Relaxed point defects in LuIn3O6 (R3)

Each is one defect in a periodic cell, named by the atoms that it adds and removes. Nearby atoms may have rearranged, and its site needn't be the most stable one. Unless it was free, the lattice is the bulk crystal's, which may come from another functional.

Lu in place of one O atom (In18Lu7O35, charge +4, atomic moments summing to 0.6 μB), loosely relaxed in r2SCAN:
60
Lattice="-2.7677 7.9896 -4.8962 -5.5354 6.3917 4.8962 5.5354 6.3917 4.8962" pbc="T T T"
In -2.88 7.933 -2.87
O -0.826 4.61 -1.26
O -3.48 9.333 -1.261
O -0.833 11.179 -1.28
In -2.838 11.18 -0.412
In 0.01 6.297 -0.334
Lu 0.098 9.652 -0.011
Lu -0.015 3.156 0.31
Lu -5.535 12.746 0.31
Lu -0.044 12.873 0.345
Lu -2.954 7.946 0.439
O 1.052 1.377 0.99
O -4.601 14.528 1.067
O -1.949 2.98 1.244
O 0.826 4.992 1.213
O -1.598 6.412 1.169
O -4.876 7.813 1.21
O 0.768 7.979 1.197
O -1.747 9.643 1.178
O -4.386 11.077 1.155
O -2.001 12.513 1.195
O -7.529 12.588 1.247
O 0.778 14.583 1.232
O 0.96 11.085 1.268
O -1.62 15.898 1.286
In -2.743 4.765 2.033
In 2.744 4.784 2.09
In -5.616 9.592 2.068
In -2.746 14.315 2.086
In -5.597 15.905 2.24
In -0.044 9.571 2.644
In -0.005 6.337 2.773
In -2.832 11.192 2.754
In 2.763 11.172 2.795
In 0.015 15.949 2.801
O -3.916 9.552 3.537
O -1.136 4.758 3.598
O -3.589 6.165 3.566
O 1.93 6.205 3.64
O 4.637 8.161 3.618
O -3.64 12.978 3.648
O -3.708 15.867 3.598
O -0.803 17.715 3.627
O 1.982 12.958 3.661
O -1.128 14.336 3.662
O -3.915 19.091 3.661
O -0.745 8.037 3.826
O -0.978 10.998 3.821
O 1.646 9.69 3.866
In -2.787 7.954 4.251
In -0.008 12.724 4.543
In -2.68 17.603 4.517
In 2.737 8.005 4.561
Lu -2.675 14.294 5.27
Lu -0.023 9.569 5.55
O -2.136 9.446 5.943
O 0.851 11.423 6.136
O -2.031 16.2 6.094
O -1.631 12.694 6.153
In -0.044 12.768 7.702

In in place of one O atom (In19Lu6O35, charge +1), loosely relaxed in r2SCAN:
60
Lattice="-2.7677 7.9896 -4.8962 -5.5354 6.3917 4.8962 5.5354 6.3917 4.8962" pbc="T T T"
O -1.612 9.455 -3.727
In -2.829 7.984 -2.838
O -0.993 11.631 -1.399
O -0.923 4.364 -1.208
O -3.504 9.332 -1.214
O -3.885 12.808 -1.186
In -0.149 6.15 -0.557
In -2.787 11.177 -0.388
In -0.289 8.758 -0.264
Lu -0.035 12.788 0.29
Lu 0.034 3.132 0.41
Lu -5.478 12.81 0.422
Lu -2.965 7.858 0.485
O 0.753 5.077 1.134
O -1.802 9.634 1.159
O -4.378 11.083 1.228
O 1.107 11.185 1.249
O -1.979 12.53 1.238
O 0.819 14.555 1.216
O -4.61 14.667 1.151
O -1.923 2.987 1.316
O -4.859 7.782 1.273
O -7.478 12.623 1.298
O -1.582 15.929 1.256
O -1.731 6.393 1.407
O 0.895 8.05 1.368
In 2.673 4.969 2.045
In -5.585 9.544 2.127
In -2.722 14.342 2.098
In -2.765 4.742 2.177
In 0.049 9.716 2.398
In -5.422 16.304 2.485
In -0.026 6.419 2.761
In -2.792 11.173 2.786
In 2.753 11.187 2.773
In 0.017 15.952 2.813
O 1.93 6.343 3.632
O -3.891 9.541 3.603
O -3.377 15.856 3.578
O -3.908 19.09 3.626
O -3.637 6.161 3.71
O 4.719 8.088 3.717
O -0.777 8.183 3.73
O -0.889 11.016 3.746
O -3.556 12.935 3.662
O 1.971 12.959 3.688
O -1.046 14.329 3.656
O -0.759 17.726 3.732
O 1.658 9.704 3.841
In -2.761 7.941 4.4
In 2.78 8.033 4.574
In -0.014 12.734 4.558
In -2.716 17.589 4.573
Lu -2.711 14.382 5.215
Lu 0.012 9.567 5.41
O -2.093 9.618 5.919
O -1.614 12.787 6.131
O -1.949 16.189 6.137
O 0.852 11.4 6.161
In -0.035 12.73 7.728

In in place of one O atom (In19Lu6O35, charge +3), loosely relaxed in r2SCAN:
60
Lattice="-2.7677 7.9896 -4.8962 -5.5354 6.3917 4.8962 5.5354 6.3917 4.8962" pbc="T T T"
O -2.023 6.207 -3.654
In -2.897 7.96 -2.885
O -0.816 4.617 -1.253
O -3.512 9.342 -1.263
O -0.852 11.239 -1.268
In -0.007 6.332 -0.36
In -2.832 11.187 -0.403
In -0.091 9.295 -0.119
Lu -0.008 3.173 0.325
Lu -5.559 12.753 0.316
Lu -0.04 12.759 0.333
Lu -2.937 7.936 0.412
O 1.07 1.409 1.032
O 0.968 10.941 1.121
O -4.62 14.553 1.071
O 0.817 5.013 1.207
O -1.609 6.408 1.19
O -4.845 7.817 1.22
O -1.793 9.662 1.211
O -4.386 11.101 1.165
O -2.004 12.529 1.212
O 0.75 14.539 1.222
O -1.948 2.974 1.254
O 0.845 7.95 1.332
O -1.633 15.914 1.276
In -2.746 4.765 2.05
In 2.734 4.819 2.097
In -5.583 9.593 2.084
In -2.75 14.325 2.093
In -5.562 15.97 2.282
In 0.02 9.616 2.555
In -0.007 6.36 2.786
In -2.809 11.196 2.765
In 2.784 11.165 2.781
In -0.005 15.958 2.796
O -1.143 4.772 3.613
O -3.592 6.18 3.58
O 4.652 8.16 3.638
O -3.906 9.564 3.561
O 1.973 12.95 3.635
O -3.651 15.846 3.615
O -0.832 17.727 3.637
O -3.908 19.11 3.642
O 1.922 6.189 3.665
O -3.617 12.969 3.664
O -1.116 14.347 3.666
O -0.746 8.1 3.789
O -0.925 11.015 3.782
O 1.677 9.694 3.861
In -2.772 7.96 4.273
In -0.012 12.747 4.548
In -2.745 17.566 4.521
In 2.738 7.973 4.565
Lu -2.685 14.337 5.278
Lu -0.01 9.587 5.494
O -2.117 9.484 5.945
O 0.858 11.434 6.127
O -1.629 12.722 6.146
O -1.974 16.207 6.114
In -0.039 12.77 7.701

In in place of one O atom (In19Lu6O35, charge +5), loosely relaxed in r2SCAN:
60
Lattice="-2.7677 7.9896 -4.8962 -5.5354 6.3917 4.8962 5.5354 6.3917 4.8962" pbc="T T T"
O -1.529 9.542 -3.658
In -2.562 8.019 -2.685
O -0.784 4.582 -1.256
O -3.548 9.381 -1.301
O -1.005 8.03 -1.232
O -0.81 11.376 -1.227
In 0.077 6.362 -0.589
In -2.751 11.104 -0.351
In -2.708 14.362 0.002
Lu 0.028 12.618 0.28
Lu 0.045 3.181 0.376
Lu -2.728 7.971 0.397
Lu -5.548 12.787 0.398
O -1.631 6.214 1.014
O 0.997 4.982 1.108
O 0.754 7.917 1.118
O -1.883 9.821 1.233
O -4.317 11.185 1.207
O -7.512 12.679 1.24
O -1.93 12.781 1.247
O -1.543 15.786 1.222
O -1.965 2.878 1.288
O -4.678 7.814 1.278
O 1.184 11.177 1.264
O -4.446 14.521 1.264
In -2.734 4.785 2.107
In -5.466 9.591 2.101
In 0.035 9.638 2.123
In 0.023 6.38 2.286
In -2.676 14.375 2.615
In -2.727 11.148 2.803
In 2.801 11.242 2.811
In -5.432 16.022 2.8
In 0.01 16.083 2.939
O 1.925 13.041 3.578
O -0.94 4.866 3.659
O -3.468 6.226 3.673
O 1.895 6.306 3.717
O -0.733 7.993 3.694
O 4.747 8.108 3.747
O -3.869 9.578 3.661
O 1.644 9.646 3.664
O -0.797 10.992 3.707
O -0.8 17.829 3.683
O -3.871 19.224 3.733
O -3.431 12.878 3.841
O -0.984 14.478 3.844
O -3.564 15.846 3.809
In 2.801 8.134 4.432
In -2.763 8.028 4.523
In 0.05 12.777 4.605
In -2.728 17.612 4.604
Lu 0.062 9.649 5.302
Lu -2.701 14.415 5.527
O -1.91 9.366 6.135
O 0.897 11.395 6.156
O -1.542 12.756 6.215
O -1.859 16.261 6.179
In -2.67 11.167 6.956
In 0.093 12.786 7.727

In in place of one O atom (In19Lu6O35, charge -1), loosely relaxed in r2SCAN:
60
Lattice="-2.7677 7.9896 -4.8962 -5.5354 6.3917 4.8962 5.5354 6.3917 4.8962" pbc="T T T"
In -2.989 8.026 -2.834
In -0.575 7.945 -1.888
In 0.374 10.253 -1.73
O -1.017 11.728 -1.268
O -0.918 4.401 -1.173
O -3.732 9.444 -1.18
In -2.819 11.149 -0.356
In 0.115 6.125 -0.298
Lu -2.856 7.931 0.341
Lu -5.501 12.712 0.317
Lu -0.045 3.099 0.39
Lu -0.068 12.828 0.377
O 1.052 1.458 1.018
O -2.033 3.011 1.243
O -1.917 9.729 1.159
O 1.087 11.139 1.151
O -7.516 12.594 1.206
O -2.018 12.571 1.227
O -4.681 14.466 1.226
O 0.726 14.631 1.186
O -1.679 15.908 1.187
O 0.772 4.929 1.276
O -1.651 6.388 1.265
O -4.729 7.79 1.274
O 0.863 7.811 1.34
O -4.408 11.118 1.268
In -2.77 4.815 2.084
In 2.707 4.993 2.052
In -0.004 9.565 2.104
In -5.537 9.535 2.161
In -2.75 14.324 2.151
In -0.05 6.42 2.833
In -2.751 11.116 2.768
In 2.763 11.19 2.794
In -0.111 16.007 2.787
O 1.926 6.327 3.646
O -0.822 10.951 3.642
O -3.186 15.91 3.628
O -0.803 17.798 3.622
O -3.952 19.089 3.643
O -1.126 4.786 3.654
O -3.575 6.195 3.657
O 4.685 8.07 3.668
O -0.893 8.155 3.717
O -3.892 9.577 3.689
O 1.607 9.63 3.677
O 1.852 12.88 3.687
O -1.051 14.345 3.66
O -3.329 12.866 3.775
In 2.735 8.056 4.509
In -2.811 7.962 4.635
In -0.059 12.726 4.553
In -2.661 17.655 4.625
Lu -0.025 9.574 5.271
Lu -2.758 14.427 5.269
O -2.014 9.549 6.141
O 0.809 11.362 6.156
O -1.584 12.828 6.157
O -1.907 16.192 6.174
In 0.017 12.733 7.725

In in place of one O atom (In19Lu6O35, charge -3), loosely relaxed in r2SCAN:
60
Lattice="-2.7677 7.9896 -4.8962 -5.5354 6.3917 4.8962 5.5354 6.3917 4.8962" pbc="T T T"
In -2.766 8.013 -2.753
O -0.984 11.579 -1.3
O -0.902 4.448 -1.218
O -3.593 9.412 -1.194
O -3.889 12.782 -1.219
In -0.012 6.214 -0.531
In -0.084 8.795 -0.276
In -2.816 11.191 -0.288
Lu -0.074 3.143 0.336
Lu -0.024 12.783 0.384
Lu -5.535 12.871 0.354
Lu -2.856 7.923 0.473
O -4.578 14.676 1.013
O 0.752 4.957 1.175
O 0.858 14.588 1.222
O -1.996 2.988 1.254
O -4.802 7.788 1.258
O -4.498 11.299 1.32
O 1.215 11.305 1.324
O -7.468 12.645 1.259
O -1.983 12.605 1.264
O -1.639 15.952 1.262
O -1.715 6.388 1.408
O -2.283 9.776 1.353
O 1.34 7.725 1.745
In -2.777 4.746 2.131
In 2.671 4.909 2.124
In -5.518 9.605 2.069
In 0.067 9.583 2.179
In -2.784 14.376 2.157
In -5.716 16.157 2.326
In 0.012 6.375 2.772
In -2.765 11.2 2.826
In 2.772 11.202 2.786
In -0.002 15.961 2.801
O -3.632 6.195 3.609
O 4.625 8.125 3.598
O -1.013 14.319 3.646
O -0.774 8.172 3.676
O -3.967 9.62 3.651
O -0.804 10.953 3.658
O -3.417 12.93 3.747
O 2.023 12.953 3.739
O -3.423 15.765 3.74
O -0.8 17.76 3.684
O -3.918 19.127 3.657
O 1.913 6.207 3.795
O 1.639 9.707 3.812
In -2.769 8 4.252
In 2.706 8.004 4.506
In 0.039 12.701 4.508
In -2.747 17.585 4.569
Lu -0.033 9.57 5.323
Lu -2.607 14.351 5.323
O -4.476 7.834 5.76
O -2.107 9.578 5.94
O -1.558 12.654 6.114
O -1.896 16.227 6.13
O 0.834 11.353 6.159
In -0.047 12.743 7.707

In in place of one O atom (In19Lu6O35, charge +2, atomic moments summing to 0.8 μB), loosely relaxed in r2SCAN:
60
Lattice="-2.7677 7.9896 -4.8962 -5.5354 6.3917 4.8962 5.5354 6.3917 4.8962" pbc="T T T"
O -1.635 9.438 -3.77
In -2.857 7.982 -2.85
O -0.906 11.468 -1.339
O -0.887 4.446 -1.222
O -3.506 9.344 -1.224
In -0.069 6.172 -0.47
In -2.792 11.187 -0.389
In -0.214 8.846 -0.22
Lu -0.033 12.771 0.327
Lu 0.01 3.131 0.381
Lu -5.503 12.798 0.382
Lu -2.956 7.899 0.469
O -4.623 14.647 1.14
O 0.785 5.036 1.18
O -1.761 9.66 1.154
O -4.372 11.097 1.208
O 1.096 11.137 1.245
O -1.993 12.543 1.234
O 0.785 14.557 1.233
O -1.937 2.984 1.3
O -1.659 6.396 1.302
O -4.856 7.805 1.255
O -7.486 12.632 1.298
O -1.623 15.938 1.293
O 0.897 8.019 1.39
In -2.749 4.76 2.128
In 2.706 4.92 2.086
In -5.581 9.571 2.112
In -2.744 14.342 2.116
In 0.058 9.703 2.447
In -5.474 16.218 2.383
In -0.017 6.408 2.779
In -2.787 11.186 2.781
In 2.763 11.19 2.78
In 0.006 15.968 2.819
O -3.893 9.556 3.584
O -3.9 19.108 3.645
O -1.12 4.805 3.673
O -3.602 6.183 3.653
O 1.923 6.278 3.66
O 4.694 8.112 3.695
O -0.761 8.172 3.739
O -0.887 11.037 3.75
O -3.568 12.941 3.683
O 1.987 12.974 3.682
O -1.088 14.357 3.674
O -3.576 15.837 3.657
O -0.802 17.739 3.704
O 1.675 9.698 3.856
In -2.754 7.96 4.345
In 2.76 8.005 4.582
In -0.009 12.757 4.555
In -2.739 17.583 4.573
Lu -2.689 14.363 5.268
Lu 0.019 9.596 5.428
O -2.089 9.599 5.908
O 0.868 11.431 6.145
O -1.61 12.762 6.149
O -1.949 16.203 6.128
In -0.027 12.748 7.724

In in place of one O atom (In19Lu6O35, charge +4, atomic moments summing to 0.7 μB), loosely relaxed in r2SCAN:
60
Lattice="-2.7677 7.9896 -4.8962 -5.5354 6.3917 4.8962 5.5354 6.3917 4.8962" pbc="T T T"
O -2.01 6.207 -3.639
In -2.908 7.946 -2.892
O -3.493 9.328 -1.266
O -0.841 11.196 -1.265
O -0.814 4.611 -1.239
In -2.846 11.174 -0.406
In 0.049 6.254 -0.28
In -0.007 9.496 -0.082
Lu -0.014 3.135 0.331
Lu -5.553 12.75 0.321
Lu -0.043 12.797 0.34
Lu -2.95 7.928 0.42
O 1.079 1.387 1.047
O -4.62 14.549 1.084
O -1.591 6.405 1.165
O -4.861 7.823 1.212
O 0.78 7.943 1.208
O -1.761 9.647 1.162
O 0.978 10.996 1.173
O -4.383 11.09 1.167
O -2.008 12.517 1.199
O 0.741 14.553 1.23
O -1.955 2.971 1.254
O 0.821 4.962 1.259
O -1.64 15.913 1.284
In -2.745 4.762 2.045
In 2.757 4.823 2.095
In -5.595 9.595 2.086
In -2.749 14.315 2.076
In -5.541 15.993 2.253
In 0 9.596 2.571
In -0.016 6.34 2.807
In -2.821 11.202 2.764
In 2.784 11.168 2.8
In -0.006 15.959 2.802
O -1.151 4.76 3.615
O -3.586 6.175 3.572
O 4.653 8.151 3.64
O -3.907 9.563 3.556
O 1.979 12.955 3.641
O -3.701 15.867 3.617
O -0.83 17.724 3.64
O -3.912 19.111 3.648
O 1.923 6.194 3.652
O -3.647 12.983 3.658
O -1.139 14.348 3.656
O -0.745 8.078 3.79
O 1.666 9.678 3.847
O -0.94 11.015 3.774
In -2.776 7.958 4.256
In -0.015 12.746 4.535
In -2.725 17.594 4.536
In 2.738 7.979 4.566
Lu -2.676 14.339 5.27
Lu 0 9.593 5.499
O -2.113 9.499 5.919
O 0.863 11.442 6.119
O -1.629 12.726 6.138
O -1.993 16.21 6.115
In -0.034 12.771 7.693

In in place of one O atom (In19Lu6O35, charge -2, atomic moments summing to 0.8 μB), loosely relaxed in r2SCAN:
60
Lattice="-2.7677 7.9896 -4.8962 -5.5354 6.3917 4.8962 5.5354 6.3917 4.8962" pbc="T T T"
In -2.727 8.006 -2.76
O -0.911 4.429 -1.265
O -0.996 11.601 -1.327
O -3.613 9.427 -1.152
In -0.084 6.215 -0.599
In -2.811 11.209 -0.308
In 0.032 8.816 -0.247
Lu -0.063 3.186 0.311
Lu -2.816 7.937 0.42
Lu -5.54 12.844 0.371
Lu -0.015 12.804 0.357
O 0.774 5.009 1.147
O -4.63 14.659 1.086
O -7.518 12.589 1.202
O 0.872 14.581 1.23
O -1.971 2.996 1.265
O -4.741 7.784 1.268
O -2.07 9.779 1.347
O -4.449 11.23 1.275
O 1.131 11.227 1.302
O -1.976 12.61 1.254
O -1.626 15.935 1.277
O -1.711 6.388 1.399
O 1.215 7.884 1.656
In -2.769 4.75 2.14
In 2.689 4.897 2.102
In -5.53 9.574 2.058
In -2.788 14.37 2.144
In 0.016 9.64 2.314
In -5.849 16.148 2.359
In 0.014 6.391 2.747
In -2.77 11.199 2.804
In 2.748 11.188 2.755
In 0.013 15.949 2.803
O -3.613 6.176 3.631
O 4.632 8.126 3.593
O -3.938 9.608 3.607
O -1.122 4.82 3.687
O 1.932 6.25 3.726
O -0.779 8.16 3.719
O -0.854 10.968 3.749
O -3.438 12.93 3.724
O 1.993 12.929 3.732
O -1.015 14.319 3.669
O -3.425 15.757 3.722
O -0.789 17.74 3.68
O -3.914 19.119 3.651
O 1.632 9.716 3.85
In -2.774 7.986 4.295
In 2.728 8.018 4.537
In -2.738 17.571 4.547
In 0.046 12.705 4.553
Lu -2.597 14.326 5.307
Lu -0.04 9.559 5.394
O -4.495 7.867 5.707
O -2.121 9.527 5.994
O -1.556 12.681 6.146
O -1.905 16.2 6.114
O 0.83 11.348 6.193
In -0.025 12.747 7.735
